Relaxed structures from a DFT study of these cases:
- the sublimation Cu(OAc)(s) → Cu(OAc)(g); chain structure, 4 formula units per primitive cell
- the sublimation 2 Cu(OAc)(s) → Cu2C4H6O4(g); chain structure, 4 formula units per primitive cell
- gaseous Cu(OAc) in the saturated vapor over solid Cu(OAc); chain structure, 4 formula units per primitive cell
- gaseous Cu2C4H6O4 in the saturated vapor over solid Cu(OAc); chain structure, 4 formula units per primitive cell
- gaseous Cu2C4H6O4, the dimer of Cu(OAc); 4 formula units per primitive cell

They can include metastable forms, forms that only their symmetry keeps from distorting, and reference structures, such as a clean host or a free molecule. Many lattices were held, and may come from another functional.

The crystal (Cu2C4H6O4), relaxed in rev-vdW-DF2 with the lattice free:
{"group": "P2_1/m", "cell": {"a": 5.206, "b": 5.926, "c": 9.947, "beta": 92.43}, "sites": [["C", "2e", 0.0109, 0.25, 0.3257], ["C", "2e", 0.1537, 0.25, 0.1977], ["C", "2e", 0.3081, 0.75, 0.3843], ["C", "2e", 0.4286, 0.75, 0.2497], ["Cu", "2e", 0.1597, 0.25, 0.9149], ["Cu", "2e", 0.4154, 0.75, 0.962], ["H", "2e", 0.0977, 0.75, 0.374], ["H", "2e", 0.1432, 0.25, 0.4145], ["H", "4f", 0.1157, 0.601, 0.6733], ["H", "4f", 0.374, 0.6005, 0.4416], ["O", "2e", 0.0137, 0.25, 0.0873], ["O", "2e", 0.2817, 0.75, 0.143], ["O", "2e", 0.3257, 0.25, 0.7499], ["O", "2e", 0.3984, 0.25, 0.2021]]}

A free molecule (2 C, 1 Cu, 3 H and 2 O atoms), relaxed in rev-vdW-DF2:
8
pbc="F F F"
H 1.126 -1.276 -0.543
H -0.159 -0.644 -1.631
H 1.215 0.39 -1.214
O -0.132 -0.427 1.492
Cu -1.421 1.008 2.18
O -0.954 1.191 0.192
C -0.221 0.151 0.352
C 0.546 -0.392 -0.827

A free molecule (2 C, 1 Cu, 3 H and 2 O atoms), relaxed in rev-vdW-DF2:
8
pbc="F F F"
H -1.323 -0.224 -1.169
H 0.051 -1.348 -1.107
H -1.134 -1.358 0.225
O 0.622 0.08 1.418
Cu 1.595 1.881 1.306
O 0.569 1.381 -0.395
C 0.232 0.307 0.218
C -0.613 -0.718 -0.495

A free molecule (4 C, 2 Cu, 6 H and 4 O atoms), relaxed in rev-vdW-DF2:
16
pbc="F F F"
H 1.932 -2.782 2.91
H 3.134 -2.677 1.581
H 3.111 -1.423 2.827
H -3.515 1.956 -1.939
H -2.361 1.739 -3.287
H -2.198 3.154 -2.235
O 0.269 -1.573 1.495
O 2.032 -0.393 0.655
O -2.059 0.403 -0.618
O -0.294 1.585 -1.454
C 1.517 -1.296 1.405
C -1.542 1.304 -1.37
Cu -0.96 -0.628 0.469
Cu 0.936 0.64 -0.432
C 2.472 -2.101 2.244
C -2.474 2.091 -2.25

A free molecule (4 C, 2 Cu, 6 H and 4 O atoms), relaxed in rev-vdW-DF2:
16
pbc="F F F"
H -2.443 -3.061 2.011
H -1.834 -2.177 3.43
H -3.296 -1.594 2.542
H 1.834 2.177 -3.43
H 3.296 1.594 -2.542
H 2.443 3.061 -2.011
O -2.01 -0.582 0.605
O -0.164 -1.319 1.726
O 0.164 1.319 -1.726
O 2.011 0.582 -0.605
C -1.429 -1.254 1.53
C 1.429 1.254 -1.53
Cu -0.993 0.396 -0.603
Cu 0.993 -0.396 0.603
C -2.308 -2.059 2.449
C 2.308 2.059 -2.449
